Relaxed structures: amorphous SiO2/HfO2 with an oxide layer of 50% Pa and 50% Ta

Each slab has the added oxide between SiO2 below and HfO2 above. Learned potentials melted, quenched and relaxed it. DFT then relaxed only its middle, for up to 12 steps.

A slab (Hf24O116Pa4Si24Ta4), relaxed in r2SCAN:
172
Lattice="10.5 0 0 0 10.5 0 0 0 30" pbc="T T F"
O 1.109 0.936 5.348
O 3.78 10.468 5.27
O 6.567 9.819 5.529
O 9.047 0.356 5.559
O 8.426 7.992 5.687
Si 2.573 0.771 6.029
Si 8.095 9.594 6.061
Si 10.237 1.318 6.184
O 10.096 2.97 6.194
O 6.473 6.124 6.186
Si 5.128 10.182 6.194
O 3.135 2.263 6.368
O 8.878 5.301 6.433
Si 7.968 6.648 6.543
O 5.051 3.951 6.713
O 5.435 1.147 6.876
O 4.681 8.892 7.079
Si 4.541 2.48 7.164
Si 9.962 4.317 7.156
Si 5.628 5.337 7.336
O 0.673 5.413 7.435
O 2.347 10.496 7.465
O 10.433 0.871 7.738
O 8.275 9.634 7.673
O 4.578 6.407 7.944
O 2.32 7.533 7.854
O 7.896 7.128 8.112
Si 3.906 7.888 8.093
Si 0.96 6.769 8.329
O 10.276 7.886 8.317
O 6.603 4.826 8.535
Si 1.273 0.52 8.569
O 9.624 3.639 8.603
Si 8.754 8.41 8.625
O 4.354 2.448 8.77
O 1.861 1.881 9.207
O 2.633 4.282 9.614
O 4.107 8.443 9.587
Si 3.105 2.739 9.726
O 1.168 6.322 9.925
O 0.849 10.207 9.894
Si 6.818 5.188 10.094
O 8.454 8.767 10.115
Si 9.365 3.753 10.179
O 8.415 5.047 10.444
O 8.693 2.393 10.746
Si 1.586 4.935 10.668
O 6.251 6.535 10.784
O 0.263 4.037 10.932
O 6.08 3.955 10.85
Si 3.855 8.456 11.172
O 3.423 2.455 11.293
O 2.516 9.227 11.49
Si 1.119 10.006 11.511
Si 8.724 9.145 11.639
O 7.967 0.057 11.858
O 3.632 7.013 11.932
O 5.197 8.93 11.97
O 10.298 9.168 11.958
Si 8.182 1.634 12.093
O 2.38 4.744 12.132
Si 6.212 3.822 12.454
O 8.118 7.926 12.518
O 1.32 0.618 12.636
Si 3.275 3.421 12.597
O 6.856 2.363 12.699
Pa 5.97 7.155 12.844
O 0.597 6.474 12.919
O 4.725 3.982 13.046
O 7.025 5.13 13.046
O 9.301 1.766 13.219
Ta 2.407 6.812 13.59
O 2.708 2.678 13.883
Pa 9.257 6.207 13.878
O 9.484 4.163 14.236
O 2.06 8.403 14.209
O 4.515 6.643 14.304
Hf 2.03 0.967 14.493
Si 9.375 2.583 14.6
O 7.505 7.146 14.807
O 3.666 10.4 14.934
O 0.239 1.962 15.242
O 2.339 5.718 15.163
O 8.004 2.371 15.457
O 10.198 6.61 15.619
O 5.41 3.944 15.979
O 5.933 8.874 16.046
Hf 4.375 5.782 16.247
Si 6.994 7.657 16.34
O 2.109 1.026 16.606
Ta 6.503 2.627 16.624
O 0.239 3.943 16.838
O 6.104 6.412 16.83
Pa 4.157 9.811 16.846
O 5.555 1.063 16.886
Pa 1.097 5.801 17.063
O 3.435 7.509 17.071
Ta 0.678 2.099 17.326
O 3.05 4.642 17.338
O 8.266 7.893 17.256
O 9.837 0.828 17.439
O 7.441 3.131 18.128
O 1.9 2.787 18.728
O 10.09 5.842 18.786
O 4.911 9.198 18.758
O 2.314 9.319 18.84
O 4.653 2.88 18.931
O 2.064 6.1 19.012
O 9.922 2.575 19.117
O 4.591 5.849 19.113
O 7.531 9.582 19.125
O 7.559 5.983 19.17
O 10.052 9.352 19.242
Hf 8.915 0.564 19.264
Ta 3.39 4.213 19.305
Hf 3.386 7.729 19.336
Hf 8.553 7.825 19.296
Hf 8.618 4.294 19.408
O 7.225 1.17 20.271
Hf 1.089 9.595 20.522
Hf 5.997 9.581 20.497
Hf 5.779 2.45 20.6
Hf 0.87 2.473 20.62
Hf 6.058 5.988 20.572
Hf 0.73 6.057 20.628
O 1.949 0.861 20.693
O 7.112 4.102 20.715
O 2.014 4.245 20.736
O 7.093 7.798 20.764
O 1.956 7.743 20.864
O 9.928 0.766 21.007
O 4.568 4.268 21.043
O 9.898 4.338 21.026
O 9.809 7.476 20.988
O 4.645 7.809 20.974
O 4.794 0.705 21.065
O 0.557 2.494 22.686
O 5.81 2.495 22.691
O 0.56 5.99 22.684
O 5.809 5.996 22.692
O 0.559 9.492 22.686
O 5.813 9.492 22.69
O 3.285 2.497 22.888
O 8.53 2.496 22.879
O 3.283 5.998 22.886
O 8.533 5.998 22.879
O 3.282 9.499 22.887
O 8.534 9.495 22.88
Hf 4.398 0.747 23.179
Hf 9.648 0.747 23.167
Hf 4.399 4.249 23.176
Hf 9.647 4.246 23.165
Hf 4.397 7.749 23.178
Hf 9.649 7.746 23.166
Hf 1.811 2.496 24.272
Hf 7.064 2.494 24.273
Hf 1.811 5.994 24.272
Hf 7.066 5.997 24.273
Hf 1.809 9.495 24.273
Hf 7.066 9.493 24.273
O 0.518 0.746 24.641
O 5.772 0.745 24.648
O 0.517 4.247 24.64
O 5.771 4.249 24.648
O 0.517 7.746 24.641
O 5.771 7.751 24.648
O 2.958 0.747 24.703
O 8.214 0.745 24.695
O 2.959 4.247 24.7
O 8.212 4.247 24.692
O 2.957 7.747 24.701
O 8.214 7.745 24.696

A slab (Hf24O116Pa4Si24Ta4), relaxed in r2SCAN:
172
Lattice="10.5 0 0 0 10.5 0 0 0 30" pbc="T T F"
O 0.8 4.905 5.301
O 2.121 7.28 5.285
O 0.813 2.128 5.646
O 3.674 9.359 5.59
O 4.831 1.484 5.695
O 10.127 7.461 5.656
O 3.021 3.514 5.762
Si 0.868 6.426 5.869
O 6.137 9.443 5.926
Si 1.425 3.586 6.05
O 0.05 10.174 6.059
Si 4.831 10.38 6.169
Si 3.241 7.932 6.257
O 5.405 4.219 6.435
O 4.287 6.705 6.441
Si 4.372 2.923 6.45
Si 9.913 8.779 6.61
O 6.742 6.724 6.678
Si 0.687 0.964 6.796
O 8.355 8.876 6.84
Si 6.857 8.357 6.921
Si 5.452 5.758 7.048
O 2.126 0.716 7.539
O 1.055 6.288 7.487
O 1.073 3.748 7.625
O 2.691 8.242 7.774
O 4.603 10.493 7.761
O 10.264 1.556 8.02
O 4.023 2.496 7.993
O 0.096 8.623 8.072
Si 3.498 0.993 8.391
Si 1.317 7.613 8.377
O 6.269 8.581 8.407
O 5.309 5.519 8.655
Si 0.381 2.865 8.779
O 9.88 3.88 9.476
O 7.499 4.763 9.544
O 6.065 0.473 9.576
Si 5.77 9.338 9.743
Si 5.933 4.676 9.898
O 3.237 0.747 9.952
O 1.514 2.617 9.955
O 1.47 7.548 9.974
O 4.296 8.741 10.128
O 8.019 2.269 10.216
O 5.58 3.078 10.191
Si 8.536 3.804 10.302
Si 6.501 1.744 10.472
Si 2.166 1.501 10.922
O 6.623 8.998 11.09
O 0.905 0.546 11.272
O 5.734 5.362 11.359
O 3.238 6.003 11.365
Pa 2.837 8.082 11.512
O 8.823 10.152 11.539
O 8.696 4.338 11.812
O 6.556 1.067 11.958
Si 7.284 10.082 12.091
Si 10.241 10.452 12.213
O 3.037 1.811 12.289
Si 4.539 5.82 12.319
O 0.44 9.001 12.552
O 3.451 9.766 12.585
O 0.791 4.33 12.671
O 4.663 7.307 13.003
O 9.562 6.741 13.219
Si 3.448 0.638 13.418
O 9.887 1.007 13.391
Ta 9.688 4.825 13.358
O 1.698 7.032 13.5
O 4.125 4.935 13.618
Si 0.245 7.78 13.631
O 7.161 9.706 13.642
Hf 2.142 4.839 14.125
O 8.942 3.368 14.336
O 2.107 0.529 14.357
O 4.791 0.706 14.37
Si 9.2 1.808 14.627
O 2.188 3.055 14.95
O 10.285 8.566 14.966
O 0.274 5.177 15.113
O 7.795 1.272 15.152
O 6.466 5.761 15.342
Ta 6.369 10.427 15.286
Si 1.629 1.648 15.42
Pa 4.592 6.945 15.353
O 5.819 8.64 15.634
O 10.469 1.698 15.707
O 2.751 5.664 15.89
O 3.214 8.424 15.919
O 8.675 6.897 16.641
O 8.013 9.667 16.577
Ta 9.571 8.539 16.748
O 2.127 1.115 16.861
O 5.92 0.578 17.137
Pa 7.168 5.486 17.242
O 0.828 7.573 17.201
Pa 1.007 5.446 17.291
O 4.975 6.025 17.33
Hf 2.233 9.366 17.297
O 0.298 10.051 17.354
O 8.206 3.583 17.606
O 0.743 3.429 17.718
Hf 0.286 1.53 18.02
O 5.873 3.422 18.532
Hf 7.341 10.037 18.546
O 3.556 10.412 18.464
Hf 4.652 1.589 18.611
O 3.395 3.222 18.64
O 9.786 5.492 18.576
O 8.867 1.268 18.731
O 9.059 8.765 18.71
O 6.189 8.537 18.896
O 2.514 5.736 19.065
Ta 7.601 2.723 19.163
Hf 4.497 5.021 19.177
O 2.227 8.539 19.152
O 6.56 5.78 19.256
O 6.459 1.156 19.576
O 1.298 1.386 19.703
Hf 2.634 10.282 20.344
O 3.822 1.42 20.494
Hf 2.477 3.012 20.477
Hf 9.705 5.239 20.495
O 4.502 6.619 20.489
Hf 6.385 7.491 20.544
O 8.173 3.769 20.595
Hf 2.571 7.245 20.592
Hf 9.611 8.371 20.601
O 8.316 6.716 20.744
O 0.514 6.8 20.713
O 0.788 4.046 21.001
O 4.08 4.12 20.99
O 7.756 9.221 20.963
O 3.987 9.062 21.08
O 0.816 9.434 21.067
O 2.519 2.691 22.66
O 6.016 2.693 22.662
O 9.518 2.688 22.664
O 2.518 7.939 22.676
O 6.016 7.94 22.677
O 9.517 7.937 22.675
O 2.518 5.217 22.861
O 6.023 5.217 22.866
O 9.52 5.215 22.862
O 2.518 10.465 22.864
O 6.021 10.466 22.866
O 9.518 10.46 22.869
Hf 0.768 4.103 23.146
Hf 4.269 4.105 23.146
Hf 7.771 4.103 23.15
Hf 0.77 9.351 23.16
Hf 4.269 9.352 23.16
Hf 7.767 9.351 23.162
Hf 2.52 1.442 24.246
Hf 6.019 1.441 24.247
Hf 9.52 1.437 24.248
Hf 2.519 6.684 24.256
Hf 6.021 6.686 24.257
Hf 9.52 6.683 24.256
O 0.771 2.732 24.617
O 4.265 2.733 24.617
O 7.765 2.73 24.619
O 0.769 7.979 24.632
O 4.268 7.979 24.632
O 7.764 7.977 24.633
O 0.769 0.293 24.678
O 4.269 0.294 24.677
O 7.769 0.292 24.682
O 0.768 5.537 24.677
O 4.269 5.538 24.676
O 7.774 5.537 24.68

A slab (Hf24O116Pa4Si24Ta4), relaxed in r2SCAN:
172
Lattice="10.5 0 0 0 10.5 0 0 0 30" pbc="T T F"
O 8.537 1.519 5.372
O 7.627 9.33 5.409
O 7.318 6.586 5.474
O 8.149 4.062 5.647
O 9.685 7.836 5.604
O 0.241 3.421 5.715
O 1.026 5.926 5.878
Si 9.214 2.897 6.031
O 5.529 4.662 6.019
Si 8.112 7.9 6.039
Si 7.677 0.293 6.103
Si 7.079 5.138 6.209
O 2.837 4.144 6.266
O 6.146 0.677 6.536
Si 1.261 4.443 6.516
Si 0.442 7.311 6.457
O 1.574 8.473 6.723
Si 4.309 4.074 6.945
O 4.557 2.524 7.257
O 8.451 0.153 7.521
O 9.367 2.627 7.629
O 7.882 7.853 7.66
O 7.405 5.312 7.8
Si 5.653 1.527 7.856
O 10.353 6.924 7.908
O 3.285 7.091 8.021
O 0.984 4.418 8.136
Si 2.449 8.462 8.106
Si 8.473 1.536 8.389
O 4.376 4.827 8.379
O 7.002 2.208 8.459
O 3.362 9.729 8.454
Si 7.291 6.694 8.649
O 5.745 7.101 8.797
Si 4.351 6.326 8.955
O 5.021 0.945 9.187
O 1.413 8.392 9.36
Si 0.454 7.102 9.473
Si 1.125 4.29 9.733
Si 3.903 10.475 9.776
O 8.988 1.531 9.933
O 1.354 5.861 10.012
O 7.734 6.398 10.157
O 10.189 3.89 10.343
O 2.635 0.721 10.438
O 2.24 3.327 10.42
O 7.629 3.795 10.546
O 4 6.401 10.532
O 4.786 9.501 10.713
Si 8.975 2.927 10.776
O 9.967 7.335 10.756
Si 7.39 5.224 11.218
Si 2.329 2.002 11.412
O 5.92 5.221 11.846
Si 4.762 6.36 11.959
O 0.866 1.904 12.121
Si 5.564 9.313 12.123
O 7.121 9.857 12.25
O 5.583 7.705 12.337
O 8.966 2.734 12.376
O 3.526 1.921 12.489
O 8.448 5.521 12.459
Ta 9.86 6.845 12.616
O 1.157 6.371 12.68
O 3.73 5.977 13.112
Si 10.146 1.942 13.205
O 9.158 8.454 13.161
O 4.644 10.048 13.194
O 9.522 0.45 13.272
Si 8.345 9.861 13.349
Si 2.268 5.79 13.765
O 1.961 4.269 14.147
Ta 3.769 0.939 14.191
O 1.897 1.447 14.423
O 10.132 2.825 14.592
O 9.79 6.149 14.583
O 7.737 9.909 14.82
O 4.001 2.679 15.042
Pa 8.412 4.543 14.992
O 2.046 6.732 15.047
O 5.512 0.759 15.324
O 3.025 9.983 15.328
O 6.935 3.289 15.352
O 6.811 6.038 15.691
Pa 1.754 2.943 15.854
O 0.33 8.867 16.004
Si 6.677 10.302 15.959
O 6.042 8.887 16.457
Pa 0.619 6.783 16.584
Ta 1.723 9.924 16.659
O 0.899 1.123 16.779
Pa 5.341 2.614 16.781
O 1.193 4.763 16.82
O 8.989 4.748 16.926
O 7.301 0.825 17.065
Ta 6.746 7.23 17.082
O 8.511 7.818 17.128
O 3.671 1.357 17.216
O 4.08 4.245 17.182
O 2.308 8.042 17.298
O 5.24 7.003 18.469
O 7.267 2.972 18.582
O 10.335 6.585 18.747
O 2.114 10.028 18.67
O 2.129 2.778 18.823
O 7.562 6.282 18.786
Hf 8.489 0.966 18.854
O 9.787 2.676 18.876
O 7.431 9.606 18.931
O 9.909 9.85 18.854
Hf 8.668 4.433 19.006
Hf 3.427 8.149 19.04
O 4.631 9.854 18.988
O 4.744 2.706 19.051
Hf 3.343 4.376 19.138
O 2.616 6.229 19.07
Hf 3.414 1.072 19.267
Hf 8.768 8.104 19.254
O 7.217 1.097 20.406
Hf 0.709 2.764 20.365
Hf 6.168 2.851 20.435
Hf 1.002 6.313 20.432
Hf 6.113 6.364 20.368
Hf 6.055 9.754 20.408
Hf 0.754 9.902 20.4
O 1.987 8.192 20.49
O 7.255 4.571 20.579
O 1.94 1.068 20.693
O 1.909 4.465 20.673
O 9.925 4.629 20.679
O 4.697 4.684 20.692
O 7.278 7.97 20.726
O 9.894 1.032 20.843
O 4.699 7.991 20.821
O 4.728 1.045 20.899
O 10.005 8.071 20.877
O 0.585 2.81 22.515
O 5.833 2.814 22.494
O 0.584 6.314 22.518
O 5.831 6.319 22.497
O 0.585 9.816 22.516
O 5.83 9.825 22.493
O 3.304 2.817 22.698
O 8.558 2.811 22.702
O 3.301 6.318 22.695
O 8.558 6.315 22.705
O 3.301 9.818 22.696
O 8.558 9.814 22.7
Hf 4.421 1.068 22.977
Hf 9.676 1.063 22.997
Hf 4.42 4.568 22.978
Hf 9.673 4.563 23
Hf 4.418 8.069 22.976
Hf 9.674 8.066 22.999
Hf 1.84 2.814 24.097
Hf 7.081 2.812 24.083
Hf 1.84 6.315 24.097
Hf 7.081 6.316 24.084
Hf 1.84 9.816 24.098
Hf 7.081 9.816 24.082
O 5.788 8.075 24.447
O 0.545 1.067 24.474
O 2.989 1.064 24.515
O 5.789 1.072 24.454
O 8.231 1.062 24.516
O 0.543 4.565 24.474
O 2.987 4.567 24.512
O 5.788 4.57 24.451
O 8.227 4.562 24.515
O 0.544 8.067 24.474
O 2.988 8.065 24.514
O 8.228 8.066 24.517

A slab (Hf24O116Pa4Si24Ta4), relaxed in r2SCAN:
172
Lattice="10.5 0 0 0 10.5 0 0 0 30" pbc="T T F"
O 0.289 7.352 5.362
O 8.168 8.371 5.361
O 7.539 0.433 5.521
O 5.524 9.154 5.492
O 8.546 5.795 5.57
O 2.95 8.216 5.567
O 7.878 3.098 5.896
Si 9.219 7.242 5.895
Si 7.068 9.426 5.962
O 3.415 0.221 6.223
Si 4.06 9.236 6.222
O 9.895 1.526 6.289
O 10.325 4.081 6.267
Si 1.636 7.568 6.289
Si 8.265 1.59 6.398
O 1.94 2.366 6.416
Si 8.732 4.411 6.389
Si 0.412 2.685 6.832
O 2.099 6.208 7.061
Si 2.875 1.327 7.267
O 9.375 7.399 7.513
O 1.203 8.597 7.478
O 7.112 9.356 7.594
O 4.313 8.902 7.773
O 4.19 2.051 7.912
O 8.316 4.594 7.933
O 7.849 1.303 7.976
O 9.588 9.929 8.226
Si 10.303 8.498 8.276
O 1.874 0.763 8.457
O 0.317 2.795 8.461
O 5.764 4.244 8.462
O 3.12 4.274 8.487
Si 2.657 5.803 8.536
Si 8.041 10.284 8.562
Si 4.426 3.384 8.815
O 3.954 6.67 8.992
Si 7.299 4.285 9.148
Si 4.559 8.143 9.166
Si 0.929 1.746 9.492
O 1.429 5.934 9.516
O 6.06 7.866 9.703
O 10.457 8.039 9.828
O 7.799 2.958 9.995
O 7.761 0.138 10.113
O 7.355 5.561 10.143
O 10.077 1.293 10.317
O 3.754 8.962 10.3
O 4.387 3.031 10.42
Si 8.47 1.566 10.58
O 1.835 2.526 10.575
Si 0.733 6.85 10.624
Si 6.622 6.828 10.835
Si 3.086 3.11 11.409
O 10.499 5.828 11.582
O 1.901 7.531 11.561
O 5.42 6.187 11.736
O 7.674 7.739 11.679
Si 3.039 8.699 11.723
O 2.988 4.67 11.948
O 2.38 10.123 12.097
O 8.162 1.624 12.187
O 3.211 2.112 12.692
O 9.94 3.693 12.818
O 3.968 8.04 12.86
Ta 3.945 6.04 12.966
Si 8.262 7.791 13.187
Si 2.542 0.73 13.257
O 9.813 7.437 13.341
Ta 8.598 2.818 13.575
Pa 0.398 5.651 13.708
O 7.372 6.645 13.923
O 8.142 9.239 13.941
O 1.161 0.846 14.076
O 7.178 3.987 14.059
O 3.68 0.173 14.287
O 1.641 3.974 14.298
O 4.602 5.068 14.326
O 2.419 6.432 14.324
Si 7.675 5.357 14.844
O 9.265 5.074 15.004
O 9.239 1.988 15.116
O 6.725 0.465 15.15
Si 7.65 9.633 15.43
Ta 4.923 0.793 15.546
O 0.42 7.455 15.738
O 4.623 2.569 15.88
Pa 2.992 4.047 15.854
O 6.827 8.373 16.003
Pa 0.35 0.965 16.082
O 4.213 7.77 16.14
O 7.026 5.65 16.277
O 1.767 2.351 16.512
Pa 2.139 7.554 16.494
O 8.723 10.088 16.583
O 1.526 5.191 16.763
Ta 5.791 7.043 16.93
O 1.39 9.875 16.89
O 4.561 10.374 17.01
O 4.499 5.443 17.129
O 5.791 8.317 18.391
O 10.143 0.937 18.509
O 9.911 3.619 18.611
O 2.407 6.522 18.578
O 6.581 3.498 18.672
O 3.048 3.798 18.669
O 6.552 6.056 18.697
O 2.974 8.88 18.716
O 6.57 0.54 18.773
O 9.884 6.108 18.756
O 10.111 8.895 18.768
Hf 8.465 10.129 18.771
O 2.99 0.883 18.901
Hf 1.148 4.874 18.89
Hf 4.898 4.649 18.995
Hf 8.27 4.745 19.099
Hf 1.319 10.044 19.096
Hf 4.657 10.062 19.052
O 8.038 8.578 20.052
Hf 6.544 2.065 20.201
Hf 10.033 2.239 20.2
Hf 6.374 7.439 20.244
Hf 9.958 7.459 20.215
Hf 2.99 2.312 20.25
Hf 2.916 7.486 20.262
O 1.233 3.373 20.374
O 8.404 0.779 20.545
O 4.814 3.245 20.473
O 8.262 3.322 20.544
O 4.649 6.014 20.535
O 1.243 8.609 20.583
O 4.717 8.611 20.594
O 1.15 0.844 20.698
O 4.816 0.798 20.701
O 1.184 6.038 20.685
O 8.188 6.063 20.7
O 2.98 1.939 22.349
O 6.476 1.936 22.347
O 9.979 1.934 22.347
O 2.972 7.187 22.343
O 6.479 7.185 22.345
O 9.982 7.184 22.345
O 2.978 4.661 22.538
O 6.479 4.659 22.538
O 9.979 4.656 22.534
O 2.979 9.913 22.539
O 6.479 9.909 22.537
O 9.979 9.909 22.536
Hf 1.23 0.529 22.83
Hf 4.73 0.53 22.831
Hf 8.229 0.527 22.829
Hf 1.228 5.779 22.827
Hf 4.729 5.777 22.826
Hf 8.23 5.776 22.827
Hf 2.978 3.193 23.931
Hf 6.479 3.191 23.93
Hf 9.979 3.192 23.929
Hf 2.977 8.441 23.927
Hf 6.478 8.442 23.927
Hf 9.979 8.441 23.928
O 1.229 1.901 24.302
O 4.729 1.902 24.303
O 8.228 1.9 24.299
O 1.228 7.15 24.301
O 4.725 7.152 24.294
O 8.23 7.15 24.297
O 1.226 4.343 24.356
O 4.728 4.343 24.356
O 8.23 4.342 24.357
O 1.228 9.592 24.357
O 4.729 9.592 24.356
O 8.228 9.591 24.356

A slab (Hf24O116Pa4Si24Ta4), relaxed in r2SCAN:
172
Lattice="10.5 0 0 0 10.5 0 0 0 30" pbc="T T F"
O 8.62 4.161 5.3
O 5.714 4.137 5.492
O 0.747 5.16 5.457
O 2.702 7.331 5.585
O 5.277 7.773 5.771
O 3.892 2.138 5.919
O 7.341 6.293 5.909
Si 7.195 4.681 5.97
Si 10.064 4.243 6.119
O 3.81 9.864 6.097
O 3.202 4.806 6.208
Si 2.022 5.938 6.174
Si 4.367 3.67 6.342
Si 3.845 8.242 6.339
O 0.061 2.708 6.468
Si 6.628 7.547 6.625
O 7.486 8.92 6.557
O 9.301 0.423 6.738
Si 3.911 0.792 6.877
Si 8.727 9.537 7.389
O 7.202 4.192 7.508
O 9.757 8.275 7.471
Si 9.943 1.676 7.592
O 9.688 4.899 7.57
O 1.394 6.51 7.557
O 2.667 0.768 7.888
O 5.21 1.019 7.873
O 4.679 3.568 7.931
O 3.847 7.892 7.943
O 6.277 7.185 8.192
Si 0.535 7.675 8.277
Si 8.517 4.153 8.427
O 8.979 2.593 8.544
O 1.433 8.998 8.521
O 0.371 0.977 8.724
O 8.257 10.079 8.839
Si 1.675 0.043 8.925
Si 5.148 2.332 8.86
Si 4.896 7.31 9.05
O 6.528 2.652 9.655
O 8.233 5.009 9.734
O 10.498 7.033 9.661
O 4.41 6.019 9.93
O 4.057 2.181 10.053
O 5.107 8.416 10.178
O 2.351 0.088 10.357
Si 8.343 10.264 10.46
O 1.965 5.641 10.703
O 9.822 9.678 10.911
O 8.21 1.275 11.037
Si 0.555 6.325 11.002
Si 7.077 2.42 11.182
O 7.074 9.599 11.198
Si 8.501 5.027 11.315
Si 3.488 5.684 11.271
O 10.092 5.145 11.545
Si 4.185 2.596 11.621
Si 5.643 8.958 11.582
O 3.863 4.167 11.797
Si 2.904 0.05 11.85
O 7.854 3.664 11.868
O 7.852 6.35 11.964
O 4.363 9.872 12.034
O 5.718 2.2 12.068
O 0.57 7.539 12.108
Si 0.113 9.104 12.209
O 3.129 1.586 12.413
O 3.465 6.793 12.442
O 1.642 9.727 12.552
O 6.026 7.991 12.821
Si 6.915 6.698 13.232
O 9.567 9.267 13.426
O 5.971 5.44 13.571
O 0.427 0.934 14.226
Pa 2.61 7.773 14.307
O 7.8 6.906 14.614
O 3.403 9.707 14.645
O 1.46 6.007 14.673
Ta 9.713 10.224 15.094
O 8.34 1.085 15.23
O 4.256 7.017 15.249
O 1.009 9.127 15.315
Pa 2.103 0.726 15.448
Hf 5.418 5.419 15.447
O 1.769 2.849 15.529
O 4.093 4.053 15.834
O 6.666 3.649 15.959
O 9.583 3.517 16.246
O 8.714 8.922 16.231
Pa 1.161 4.645 16.27
Ta 8.047 2.496 16.471
Ta 8.367 7.131 16.468
O 0.052 0.528 16.75
O 9.929 6.182 16.829
O 6.647 6.286 16.911
O 3.387 1.18 17.064
O 2.585 5.976 17.135
O 6.368 1.404 17.179
Hf 4.846 2.83 17.212
O 8.463 2.122 18.399
O 5.844 4.036 18.52
O 8.313 7.293 18.531
O 3.463 3.978 18.641
O 0.933 4.551 18.642
O 1.392 1.874 18.821
Pa 10.136 0.664 18.885
O 8.36 4.755 18.933
O 4.673 6.64 18.919
O 1.418 9.801 18.878
O 4.806 9.78 18.925
O 8.211 9.999 18.876
Ta 2.905 5.892 19.012
Hf 6.617 5.873 19.013
O 1.254 7.02 18.999
Hf 6.452 0.62 19.106
O 4.739 1.791 19.08
Hf 9.981 5.991 19.185
Hf 3.055 0.664 19.252
Hf 1.332 3.318 20.33
Hf 4.743 3.402 20.322
Hf 8.287 3.334 20.361
O 6.584 7.396 20.44
Hf 4.778 8.423 20.402
Hf 1.292 8.495 20.428
Hf 8.234 8.616 20.384
O 6.693 2.118 20.473
O 10.011 2.209 20.491
O 3.028 7.381 20.549
O 9.909 7.453 20.601
O 2.993 2.15 20.727
O 6.462 4.72 20.834
O 10.092 4.742 20.839
O 2.933 4.79 20.807
O 10.043 9.954 20.786
O 3.034 9.89 20.867
O 6.525 9.896 20.86
O 1.265 3.559 22.488
O 4.764 3.564 22.485
O 8.272 3.559 22.487
O 1.269 8.808 22.495
O 4.768 8.813 22.493
O 8.277 8.808 22.496
O 1.264 0.836 22.691
O 4.766 0.838 22.685
O 8.269 0.835 22.689
O 1.267 6.087 22.688
O 4.768 6.091 22.68
O 8.269 6.088 22.685
Hf 3.018 4.976 22.969
Hf 6.517 4.977 22.968
Hf 10.018 4.974 22.973
Hf 3.015 10.225 22.978
Hf 6.516 10.226 22.977
Hf 10.018 10.223 22.982
Hf 1.265 2.314 24.075
Hf 4.765 2.314 24.069
Hf 8.266 2.311 24.073
Hf 1.268 7.559 24.08
Hf 4.77 7.561 24.075
Hf 8.271 7.558 24.079
O 3.015 3.609 24.444
O 6.514 3.608 24.439
O 10.016 3.607 24.449
O 6.519 8.856 24.449
O 3.016 1.168 24.5
O 6.514 1.168 24.498
O 10.015 1.166 24.503
O 3.022 6.414 24.497
O 6.518 6.414 24.496
O 10.017 6.412 24.501
O 3.017 8.857 24.451
O 10.021 8.855 24.458
